Relaxed structures from a DFT study of Rh(CO)3 adsorbed on Rh(111)

They can include metastable forms and reference structures, such as a clean host or a free molecule. Learned potentials proposed many of the starting structures, and made any amorphous part.

A slab (C3O3Rh65), relaxed in rev-vdW-DF2 with the first 32 atoms held:
71
Lattice="10.7803 0 0 -5.3901 9.336 0 0 0 25" pbc="T T F"
Rh 0 1.556 6
Rh 2.695 1.556 6
Rh 5.39 1.556 6
Rh 8.085 1.556 6
Rh -1.347 3.89 6
Rh 1.347 3.89 6
Rh 4.043 3.89 6
Rh 6.738 3.89 6
Rh -2.695 6.224 6
Rh 0 6.224 6
Rh 2.695 6.224 6
Rh 5.39 6.224 6
Rh -4.043 8.558 6
Rh -1.348 8.558 6
Rh 1.348 8.558 6
Rh 4.043 8.558 6
Rh 1.347 0.778 8.2
Rh 4.043 0.778 8.2
Rh 6.738 0.778 8.2
Rh 9.433 0.778 8.2
Rh 0 3.112 8.2
Rh 2.695 3.112 8.2
Rh 5.39 3.112 8.2
Rh 8.085 3.112 8.2
Rh -1.347 5.446 8.2
Rh 1.347 5.446 8.2
Rh 4.043 5.446 8.2
Rh 6.738 5.446 8.2
Rh -2.695 7.78 8.2
Rh 0 7.78 8.2
Rh 2.695 7.78 8.2
Rh 5.39 7.78 8.2
Rh -0.001 0.009 10.359
Rh 2.689 0.004 10.364
Rh 5.381 0.002 10.359
Rh 8.078 0.008 10.365
Rh 1.336 2.339 10.36
Rh 4.028 2.337 10.365
Rh 6.733 2.34 10.363
Rh -1.346 2.353 10.374
Rh -2.691 4.666 10.375
Rh -0.022 4.661 10.372
Rh 2.677 4.667 10.367
Rh 5.386 4.669 10.36
Rh -4.039 7.006 10.362
Rh -1.343 6.997 10.39
Rh 1.325 6.998 10.382
Rh 4.026 7.006 10.361
Rh 5.375 1.567 12.529
Rh 8.068 1.554 12.524
Rh 1.365 3.92 12.534
Rh 4.06 3.918 12.523
Rh 6.697 3.898 12.526
Rh 2.708 6.238 12.536
Rh 5.371 6.239 12.524
Rh -2.744 6.257 12.527
Rh -4.063 8.54 12.522
Rh -1.372 8.6 12.535
Rh 1.346 8.588 12.523
Rh 4.031 8.57 12.526
Rh -0.038 1.539 12.602
Rh 2.711 1.553 12.631
Rh -1.428 3.91 12.701
Rh -0.014 6.292 12.702
C 1.355 2.318 13.891
C -1.593 3.95 14.636
C -0.135 6.507 14.676
Rh 0.323 4.593 14.762
O 1.201 2.574 15.09
O -0.362 7.312 15.509
O 8.51 3.773 15.585

A slab (C3O3Rh65), relaxed in rev-vdW-DF2 with the first 32 atoms held:
71
Lattice="10.7803 0 0 -5.3901 9.336 0 0 0 25" pbc="T T F"
Rh 0 1.556 6
Rh 2.695 1.556 6
Rh 5.39 1.556 6
Rh 8.085 1.556 6
Rh -1.347 3.89 6
Rh 1.347 3.89 6
Rh 4.043 3.89 6
Rh 6.738 3.89 6
Rh -2.695 6.224 6
Rh 0 6.224 6
Rh 2.695 6.224 6
Rh 5.39 6.224 6
Rh -4.043 8.558 6
Rh -1.348 8.558 6
Rh 1.348 8.558 6
Rh 4.043 8.558 6
Rh 1.347 0.778 8.2
Rh 4.043 0.778 8.2
Rh 6.738 0.778 8.2
Rh 9.433 0.778 8.2
Rh 0 3.112 8.2
Rh 2.695 3.112 8.2
Rh 5.39 3.112 8.2
Rh 8.085 3.112 8.2
Rh -1.347 5.446 8.2
Rh 1.347 5.446 8.2
Rh 4.043 5.446 8.2
Rh 6.738 5.446 8.2
Rh -2.695 7.78 8.2
Rh 0 7.78 8.2
Rh 2.695 7.78 8.2
Rh 5.39 7.78 8.2
Rh 4.046 2.332 10.348
Rh 5.388 0.001 10.366
Rh 8.085 0.002 10.36
Rh 1.35 2.339 10.361
Rh 9.423 2.344 10.358
Rh 6.736 2.359 10.392
Rh -0.009 4.671 10.364
Rh 2.701 4.67 10.373
Rh 5.396 4.665 10.371
Rh 8.072 4.679 10.391
Rh -4.036 7.003 10.353
Rh -1.367 6.988 10.402
Rh 1.339 7.001 10.357
Rh 4.052 6.987 10.38
Rh -5.386 9.328 10.363
Rh -2.694 9.333 10.364
Rh 0.006 1.55 12.521
Rh 5.372 1.55 12.523
Rh 8.098 1.531 12.527
Rh 2.693 1.565 12.521
Rh -1.318 3.868 12.525
Rh 1.318 3.872 12.53
Rh 0.037 6.225 12.533
Rh 5.367 6.254 12.54
Rh -4.046 8.576 12.531
Rh -1.335 8.581 12.53
Rh 1.356 8.556 12.524
Rh 4.038 8.594 12.528
Rh 4.018 3.871 12.613
Rh 6.76 3.824 12.706
Rh 2.671 6.24 12.653
Rh -2.639 6.253 12.693
C 3.991 5.441 13.937
C 6.861 3.688 14.642
C -2.382 6.197 14.66
Rh 6.504 5.674 14.752
O 4.295 5.448 15.129
O -1.57 6.361 15.503
O 7.025 3.003 15.587

A slab (C3O3Rh65), relaxed in rev-vdW-DF2 with the first 32 atoms held:
71
Lattice="10.7803 0 0 -5.3901 9.336 0 0 0 25" pbc="T T F"
Rh 0 1.556 6
Rh 2.695 1.556 6
Rh 5.39 1.556 6
Rh 8.085 1.556 6
Rh -1.347 3.89 6
Rh 1.347 3.89 6
Rh 4.043 3.89 6
Rh 6.738 3.89 6
Rh -2.695 6.224 6
Rh 0 6.224 6
Rh 2.695 6.224 6
Rh 5.39 6.224 6
Rh -4.043 8.558 6
Rh -1.348 8.558 6
Rh 1.348 8.558 6
Rh 4.043 8.558 6
Rh 1.347 0.778 8.2
Rh 4.043 0.778 8.2
Rh 6.738 0.778 8.2
Rh 9.433 0.778 8.2
Rh 0 3.112 8.2
Rh 2.695 3.112 8.2
Rh 5.39 3.112 8.2
Rh 8.085 3.112 8.2
Rh -1.347 5.446 8.2
Rh 1.347 5.446 8.2
Rh 4.043 5.446 8.2
Rh 6.738 5.446 8.2
Rh -2.695 7.78 8.2
Rh 0 7.78 8.2
Rh 2.695 7.78 8.2
Rh 5.39 7.78 8.2
Rh 2.693 0.01 10.361
Rh 5.384 0.003 10.364
Rh 8.08 0.002 10.369
Rh 1.347 2.329 10.369
Rh 4.027 2.321 10.372
Rh 6.731 2.329 10.361
Rh 9.433 2.327 10.363
Rh -0.005 4.673 10.363
Rh 2.687 4.671 10.364
Rh 5.384 4.675 10.365
Rh 8.074 4.679 10.366
Rh -4.049 7.026 10.387
Rh -1.352 7.006 10.36
Rh 1.338 7.013 10.368
Rh 4.038 7.007 10.363
Rh -5.388 9.332 10.383
Rh -0.03 1.578 12.529
Rh 8.098 1.58 12.524
Rh -1.361 3.894 12.525
Rh 1.333 3.906 12.53
Rh 4.035 3.894 12.528
Rh 6.725 3.893 12.529
Rh -2.7 6.204 12.535
Rh -0.011 6.194 12.527
Rh 2.682 6.227 12.532
Rh 5.366 6.214 12.527
Rh 4.005 8.557 12.536
Rh 2.657 1.597 12.556
Rh 5.384 1.599 12.594
Rh -1.368 8.529 12.562
Rh 1.358 8.548 12.642
Rh -4.069 8.547 12.697
C -0.017 9.326 13.899
C -4.277 8.623 14.667
Rh 2.888 0.176 14.755
O 5.155 0.114 15.104
O 5.724 8.267 15.478
C 2.311 1.443 16.015
O 1.915 2.292 16.682

A slab (C3O3Rh65), relaxed in rev-vdW-DF2 with the first 32 atoms held:
71
Lattice="10.7803 0 0 -5.3901 9.336 0 0 0 25" pbc="T T F"
Rh 0 1.556 6
Rh 2.695 1.556 6
Rh 5.39 1.556 6
Rh 8.085 1.556 6
Rh -1.347 3.89 6
Rh 1.347 3.89 6
Rh 4.043 3.89 6
Rh 6.738 3.89 6
Rh -2.695 6.224 6
Rh 0 6.224 6
Rh 2.695 6.224 6
Rh 5.39 6.224 6
Rh -4.043 8.558 6
Rh -1.348 8.558 6
Rh 1.348 8.558 6
Rh 4.043 8.558 6
Rh 1.347 0.778 8.2
Rh 4.043 0.778 8.2
Rh 6.738 0.778 8.2
Rh 9.433 0.778 8.2
Rh 0 3.112 8.2
Rh 2.695 3.112 8.2
Rh 5.39 3.112 8.2
Rh 8.085 3.112 8.2
Rh -1.347 5.446 8.2
Rh 1.347 5.446 8.2
Rh 4.043 5.446 8.2
Rh 6.738 5.446 8.2
Rh -2.695 7.78 8.2
Rh 0 7.78 8.2
Rh 2.695 7.78 8.2
Rh 5.39 7.78 8.2
Rh 2.686 0.005 10.368
Rh 5.382 0.012 10.363
Rh 8.081 -0.001 10.363
Rh 10.774 -0.001 10.361
Rh 1.345 2.34 10.361
Rh 6.722 2.348 10.367
Rh 9.425 2.338 10.361
Rh 4.037 2.354 10.381
Rh -0.001 4.672 10.363
Rh 2.705 4.668 10.382
Rh 5.382 4.673 10.386
Rh 8.066 4.675 10.367
Rh -1.362 7.003 10.363
Rh 1.352 7 10.366
Rh 4.048 6.993 10.382
Rh 6.718 6.997 10.381
Rh 2.672 1.544 12.524
Rh 5.39 1.541 12.536
Rh -0.014 1.564 12.523
Rh 8.079 1.554 12.526
Rh -1.35 3.897 12.526
Rh 1.308 3.896 12.527
Rh 6.781 3.865 12.52
Rh -2.682 6.231 12.536
Rh -0.016 6.234 12.527
Rh 2.657 6.246 12.529
Rh -4.044 8.583 12.524
Rh -1.352 8.56 12.524
Rh 1.33 8.567 12.527
Rh 4.017 8.589 12.527
Rh 3.978 3.871 12.69
Rh 5.374 6.29 12.69
C 3.842 3.619 14.64
C 5.524 6.533 14.641
Rh 5.688 4.496 14.705
O 3.13 3.258 15.504
O 5.48 7.33 15.504
C 6.684 3.921 16.208
O 7.331 3.547 17.084

A slab (C3O3Rh65), relaxed in rev-vdW-DF2 with the first 32 atoms held:
71
Lattice="10.7803 0 0 -5.3901 9.336 0 0 0 25" pbc="T T F"
Rh 0 1.556 6
Rh 2.695 1.556 6
Rh 5.39 1.556 6
Rh 8.085 1.556 6
Rh -1.347 3.89 6
Rh 1.347 3.89 6
Rh 4.043 3.89 6
Rh 6.738 3.89 6
Rh -2.695 6.224 6
Rh 0 6.224 6
Rh 2.695 6.224 6
Rh 5.39 6.224 6
Rh -4.043 8.558 6
Rh -1.348 8.558 6
Rh 1.348 8.558 6
Rh 4.043 8.558 6
Rh 1.347 0.778 8.2
Rh 4.043 0.778 8.2
Rh 6.738 0.778 8.2
Rh 9.433 0.778 8.2
Rh 0 3.112 8.2
Rh 2.695 3.112 8.2
Rh 5.39 3.112 8.2
Rh 8.085 3.112 8.2
Rh -1.347 5.446 8.2
Rh 1.347 5.446 8.2
Rh 4.043 5.446 8.2
Rh 6.738 5.446 8.2
Rh -2.695 7.78 8.2
Rh 0 7.78 8.2
Rh 2.695 7.78 8.2
Rh 5.39 7.78 8.2
Rh 9.426 2.316 10.346
Rh -0.004 4.664 10.346
Rh 8.08 4.665 10.345
Rh 2.699 -0.001 10.381
Rh 8.081 0.002 10.363
Rh 1.336 2.341 10.37
Rh 4.038 2.339 10.365
Rh 6.741 2.339 10.369
Rh 2.684 4.669 10.364
Rh 5.388 4.67 10.362
Rh -4.031 7.002 10.38
Rh -1.355 6.993 10.374
Rh 1.327 7.002 10.384
Rh 4.038 7.008 10.367
Rh -5.39 9.335 10.358
Rh -0.015 9.332 10.385
Rh 2.678 1.586 12.527
Rh 5.396 1.58 12.526
Rh -1.368 3.901 12.477
Rh 1.357 3.918 12.546
Rh 4.031 3.902 12.529
Rh 6.695 3.925 12.529
Rh 2.699 6.235 12.53
Rh 5.385 6.234 12.532
Rh 4.037 8.536 12.524
Rh -4.076 8.586 12.532
Rh 1.362 8.59 12.526
Rh 0.013 1.557 12.623
Rh 8.062 1.565 12.639
Rh 0.042 6.221 12.63
Rh -1.361 8.625 12.573
Rh -2.72 6.218 12.66
C -1.337 2.421 13.903
C -1.377 6.767 14.175
O -1.393 7.92 14.638
Rh -1.078 4.97 14.791
O -1.288 2.675 15.103
C -0.447 5.515 16.481
O 0.005 5.881 17.473
